Relaxed structures from a DFT study of CO adsorbed on amorphous Al2O3 with 7.2 F per nm²

They can include metastable forms and reference structures, such as a clean host or a free molecule. Learned potentials proposed many of the starting structures, and made any amorphous part.

A slab (Al36CF8H6O54), relaxed in r2SCAN+rVV10 with the first 52 atoms held:
105
Lattice="10.3634 0 0 -0.0736 10.699 0 0 0 28" pbc="T T F"
H 0.559 4.656 5
H 9.607 0.713 5.199
H 5.632 10.403 5.731
O 0.467 5.129 5.829
O 9.748 10.666 5.761
H 9.216 6.821 6.071
O 5.081 10.394 6.52
H 5.85 3.325 6.611
H 1.074 0.032 6.696
O 8.667 6.339 6.703
O 9.895 2.857 6.856
O 7.309 9.059 6.923
O 7.394 1.112 7.008
O 5.21 2.731 7.013
O 2.407 3.369 7.13
Al 9.449 4.684 7.081
Al 1.776 5.05 7.104
O 2.843 6.349 7.106
Al 8.641 10.293 7.097
O 1.708 0.529 7.281
Al 1.059 2.227 7.485
Al 5.694 1.061 7.626
O 7.882 4.029 7.639
O 9.609 8.793 7.656
Al 8.473 2.212 7.85
Al 5.698 9.097 7.78
Al 8.071 7.673 7.858
O 3.776 9.044 8.201
Al 3.864 3.176 8.336
O 0.419 4.942 8.326
O 9.387 0.712 8.424
Al 3.141 7.388 8.432
O 4.031 1.361 8.509
O 6.329 7.542 8.528
Al 2.936 10.63 8.5
O 5.972 10.427 8.972
Al 6.879 4.149 9.114
O 0.801 2.328 9.245
O 5.134 4.168 9.174
Al 10.305 8.272 9.16
O 1.593 7.613 9.329
O 9.011 7.104 9.36
O 7.605 2.534 9.503
O 2.728 4.054 9.619
Al 0.226 0.58 9.739
O 4.096 6.629 9.674
Al 0.954 4.024 9.782
O 1.936 10.629 9.955
O 7.274 5.504 10.122
Al 5.875 6.843 10.183
O 9.971 9.604 10.252
Al 4.009 4.947 10.604
Al 8.878 5.945 10.707
Al 5.893 10.091 10.683
O 10.067 4.608 10.889
Al 8.132 1.84 11.044
Al 1.985 7.236 11.041
O 9.811 1.268 11.226
O 6.341 8.375 11.214
O 7.014 0.56 11.47
O 2.483 5.627 11.53
O 5.217 5.712 11.642
O 0.301 7.43 11.652
Al 2.601 10.425 11.686
O 4.459 10.548 11.659
Al 10.072 9.137 11.903
O 2.767 8.524 11.978
O 8.051 3.241 12.111
O 2.3 1.425 12.328
O 5.22 2.491 12.299
O 8.61 5.898 12.534
O 0.9 10.177 12.586
Al 0.452 1.198 12.748
Al 9.559 4.273 12.71
Al 5.745 0.689 12.94
F 0.431 3.004 12.922
O 8.837 8.505 12.942
Al 3.617 2.327 13.049
Al 7.052 8.487 12.964
Al 6.635 3.16 13.193
Al 2.263 5.221 13.269
Al 5.132 5.947 13.374
Al 9.972 6.961 13.354
O 0.552 5.43 13.473
O 3.227 3.879 13.583
Al 2.763 8.138 13.721
O 6.595 9.995 13.683
O 6.482 7.051 13.815
O 3.471 6.519 13.856
O 9.52 1.171 14.036
O 6.172 4.642 14
F 4.271 1.033 14.058
O 6.821 1.679 14.078
F 1.062 7.873 14.152
Al 7.679 5.643 14.274
O 8.723 4.086 14.398
F 3.428 9.31 14.644
Al 7.92 0.396 14.665
F 9.008 6.73 14.859
Al 9.424 2.62 15.136
F 8.268 9.879 15.723
F 0.522 2.959 15.829
F 8.299 1.794 16.133
C 7.139 5.671 16.429
O 6.835 5.652 17.505

A slab (Al36CF8H6O54), relaxed in r2SCAN+rVV10 with the first 52 atoms held:
105
Lattice="10.3634 0 0 -0.0736 10.699 0 0 0 28" pbc="T T F"
H 0.559 4.656 5
H 9.607 0.713 5.199
H 5.632 10.403 5.731
O 0.467 5.129 5.829
O 9.748 10.666 5.761
H 9.216 6.821 6.071
O 5.081 10.394 6.52
H 5.85 3.325 6.611
H 1.074 0.032 6.696
O 8.667 6.339 6.703
O 9.895 2.857 6.856
O 7.309 9.059 6.923
O 7.394 1.112 7.008
O 5.21 2.731 7.013
O 2.407 3.369 7.13
Al 9.449 4.684 7.081
Al 1.776 5.05 7.104
O 2.843 6.349 7.106
Al 8.641 10.293 7.097
O 1.708 0.529 7.281
Al 1.059 2.227 7.485
Al 5.694 1.061 7.626
O 7.882 4.029 7.639
O 9.609 8.793 7.656
Al 8.473 2.212 7.85
Al 5.698 9.097 7.78
Al 8.071 7.673 7.858
O 3.776 9.044 8.201
Al 3.864 3.176 8.336
O 0.419 4.942 8.326
O 9.387 0.712 8.424
Al 3.141 7.388 8.432
O 4.031 1.361 8.509
O 6.329 7.542 8.528
Al 2.936 10.63 8.5
O 5.972 10.427 8.972
Al 6.879 4.149 9.114
O 0.801 2.328 9.245
O 5.134 4.168 9.174
Al 10.305 8.272 9.16
O 1.593 7.613 9.329
O 9.011 7.104 9.36
O 7.605 2.534 9.503
O 2.728 4.054 9.619
Al 0.226 0.58 9.739
O 4.096 6.629 9.674
Al 0.954 4.024 9.782
O 1.936 10.629 9.955
O 7.274 5.504 10.122
Al 5.875 6.843 10.183
O 9.971 9.604 10.252
Al 4.009 4.947 10.604
Al 8.882 5.94 10.689
Al 5.896 10.095 10.678
O 10.07 4.606 10.891
Al 8.149 1.838 11.049
Al 1.979 7.242 11.043
O 6.343 8.382 11.207
O 9.829 1.263 11.254
O 7.012 0.568 11.467
O 2.47 5.629 11.528
O 5.209 5.715 11.649
O 4.459 10.554 11.645
O 0.301 7.444 11.667
Al 2.602 10.439 11.668
Al 10.071 9.156 11.909
O 2.766 8.53 11.972
O 8.039 3.254 12.099
O 2.303 1.452 12.233
O 5.203 2.523 12.266
O 8.607 5.91 12.502
O 0.913 10.178 12.605
Al 9.561 4.264 12.701
Al 0.488 1.204 12.829
Al 5.724 0.705 12.916
O 8.83 8.515 12.947
Al 3.594 2.348 12.995
F 0.439 3.014 12.959
Al 7.04 8.511 12.958
Al 6.613 3.178 13.181
Al 2.24 5.228 13.267
Al 5.096 5.959 13.383
Al 9.957 6.98 13.37
O 0.528 5.443 13.48
O 3.204 3.884 13.579
Al 2.739 8.15 13.714
O 6.56 10.009 13.678
O 6.464 7.061 13.779
O 3.439 6.529 13.857
F 4.236 1.054 14.018
O 9.438 1.216 14.028
O 6.157 4.665 14.01
O 6.773 1.696 14.063
Al 7.663 5.66 14.111
F 1.039 7.886 14.173
O 8.664 4.111 14.364
F 3.419 9.324 14.624
Al 7.869 0.408 14.664
F 8.913 6.7 14.855
C 1.583 0.874 15.088
Al 9.297 2.651 15.15
F 8.29 9.871 15.666
F 0.346 3.028 15.925
O 1.764 0.439 16.107
F 8.194 1.769 16.126
